Relaxed structures: Mo0.75W0.25Se2 on PtTeSe

In the stack, the two sheets are strained by up to about 3% to share a cell.

The stack (Mo12Pt13Se45Te13W4), relaxed in r2SCAN+rVV10:
87
Lattice="13.5281 0 0 6.764 11.7156 0 0 0 23.5035" pbc="T T F"
Te 7.284 6.007 6.95
Te 2.081 0.599 6.955
Te 11.966 1.502 6.955
Te 8.323 2.405 6.952
Te 4.685 3.306 6.951
Te 14.571 4.207 6.954
Te 10.925 5.108 6.953
Te 17.172 6.908 6.952
Te 13.529 7.81 6.956
Te 9.885 8.709 6.953
Te 6.243 9.611 6.953
Te 16.129 10.514 6.954
Te 12.488 11.415 6.955
Pt -0.001 -0.001 8.423
Pt 9.884 0.903 8.421
Pt 6.244 1.802 8.423
Pt 2.604 2.703 8.42
Pt 12.488 3.607 8.419
Pt 8.846 4.507 8.422
Pt 5.204 5.408 8.422
Pt 15.09 6.308 8.424
Pt 11.446 7.211 8.425
Pt 7.804 8.109 8.421
Pt 17.688 9.011 8.422
Pt 14.049 9.914 8.426
Pt 10.407 10.812 8.422
Se 7.801 0.304 9.773
Se 4.166 1.195 9.769
Se 14.052 2.104 9.758
Se 10.405 3.013 9.766
Se 6.765 3.907 9.774
Se 3.131 4.805 9.77
Se 13.014 5.711 9.769
Se 9.364 6.608 9.774
Se 5.72 7.508 9.773
Se 15.61 8.412 9.774
Se 11.967 9.31 9.775
Se 8.321 10.204 9.765
Se 18.202 11.117 9.764
Se 3.69 2.132 13.209
Se 7.07 2.123 13.2
Se 10.46 2.114 13.212
Se 13.832 2.124 13.223
Se 8.765 5.048 13.197
Se 12.14 5.043 13.208
Se 5.381 5.05 13.198
Se 15.521 5.053 13.205
Se 7.083 7.984 13.203
Se 10.454 7.985 13.2
Se 13.838 7.981 13.199
Se 17.219 7.982 13.201
Se 8.77 10.914 13.213
Se 12.149 10.914 13.198
Se 15.533 10.902 13.202
Se 18.92 10.907 13.213
Mo 3.701 0.17 14.844
Mo 7.07 0.166 14.839
Mo 10.463 0.162 14.845
Mo 2 3.109 14.847
W 5.383 3.101 14.838
Mo 8.764 3.104 14.84
W 12.143 3.098 14.847
Mo 3.685 6.025 14.839
Mo 7.08 6.024 14.837
Mo 10.448 6.025 14.84
Mo 13.84 6.025 14.842
Mo 5.385 8.961 14.842
W 8.767 8.958 14.84
Mo 12.147 8.965 14.838
W 15.529 8.955 14.838
Mo 0.306 0.166 14.851
Se 3.696 2.126 16.477
Se 7.07 2.125 16.475
Se 10.457 2.123 16.478
Se 13.834 2.126 16.482
Se 5.383 5.048 16.474
Se 12.145 5.049 16.478
Se 8.764 5.051 16.478
Se 15.528 5.053 16.48
Se 7.078 7.981 16.475
Se 10.453 7.983 16.475
Se 13.84 7.983 16.474
Se 17.216 7.982 16.475
Se 8.767 10.905 16.48
Se 12.148 10.909 16.478
Se 15.529 10.904 16.476
Se 18.911 10.907 16.483
